Relaxed crystal structures

LiNi4O8 (F-43m), relaxed in r2SCAN:
{"group": "F-43m", "cell": {"a": 7.933}, "sites": [["Li", "4a", 0, 0, 0], ["Ni", "16e", 0.6241, 0.6241, 0.6241], ["O", "16e", 0.3894, 0.3894, 0.3894], ["O", "16e", 0.8611, 0.8611, 0.8611]]}

Pb2Ni2O7 (Fd-3m), no spin, relaxed in r2SCAN:
{"group": "Fd-3m", "origin": 2, "cell": {"a": 9.899}, "sites": [["Pb", "16d", 0.5, 0.5, 0.5], ["Ni", "16c", 0, 0, 0], ["O", "48f", 0.328, 0.125, 0.125], ["O", "8b", 0.375, 0.375, 0.375]]}

Bi3Ni3O11 (Pn-3), relaxed in r2SCAN:
{"group": "Pn-3", "origin": 2, "cell": {"a": 8.991}, "sites": [["Bi", "8e", 0.3908, 0.3908, 0.3908], ["Bi", "4b", 0, 0, 0], ["Ni", "12g", 0.4038, 0.75, 0.25], ["O", "8e", 0.1455, 0.1455, 0.1455], ["O", "12f", 0.614, 0.25, 0.25], ["O", "24h", 0.5899, 0.2464, 0.5403]]}

Bi4Ni6O19 (I23), relaxed in r2SCAN:
{"group": "I23", "cell": {"a": 8.524}, "sites": [["Bi", "8c", 0.1665, 0.1665, 0.1665], ["Ni", "12e", 0.1581, 0.5, 0], ["O", "2a", 0, 0, 0], ["O", "12d", 0.3503, 0, 0], ["O", "24f", 0.3296, -0.032, 0.287]]}

Bi8Ni12O37 (P23), relaxed in r2SCAN:
{"group": "P23", "cell": {"a": 8.564}, "sites": [["Bi", "4e", 0.1657, 0.1657, 0.1657], ["Bi", "4e", 0.6856, 0.6856, 0.6856], ["Ni", "6h", 0.1565, 0.5, 0], ["Ni", "6g", 0.658, 0, 0.5], ["O", "1a", 0, 0, 0], ["O", "6f", 0.3514, 0, 0], ["O", "6i", 0.852, 0.5, 0.5], ["O", "12j", 0.3286, -0.0353, 0.2868], ["O", "12j", 0.8314, 0.4685, 0.7882]]}

Pb2Ni3O9 (I23), relaxed in r2SCAN:
{"group": "I23", "cell": {"a": 8.661}, "sites": [["Pb", "8c", 0.1912, 0.1912, 0.1912], ["Ni", "12e", 0.1559, 0.5, 0], ["O", "12d", 0.3545, 0, 0], ["O", "24f", 0.3331, -0.0246, 0.2879]]}

Pb4Ni4O13 (F-43m), relaxed in r2SCAN:
{"group": "F-43m", "cell": {"a": 9.825}, "sites": [["Pb", "16e", 0.8798, 0.8798, 0.8798], ["Ni", "16e", 0.3756, 0.3756, 0.3756], ["O", "24f", 0.3014, 0, 0], ["O", "24g", 0.4518, 0.25, 0.25], ["O", "4d", 0.75, 0.75, 0.75]]}

Pb3Ni3O11 (Pn-3), relaxed in r2SCAN:
{"group": "Pn-3", "origin": 2, "cell": {"a": 8.927}, "sites": [["Pb", "8e", 0.3931, 0.3931, 0.3931], ["Pb", "4b", 0, 0, 0], ["Ni", "12g", 0.404, 0.75, 0.25], ["O", "8e", 0.1412, 0.1412, 0.1412], ["O", "12f", 0.6146, 0.25, 0.25], ["O", "24h", 0.5879, 0.246, 0.5395]]}
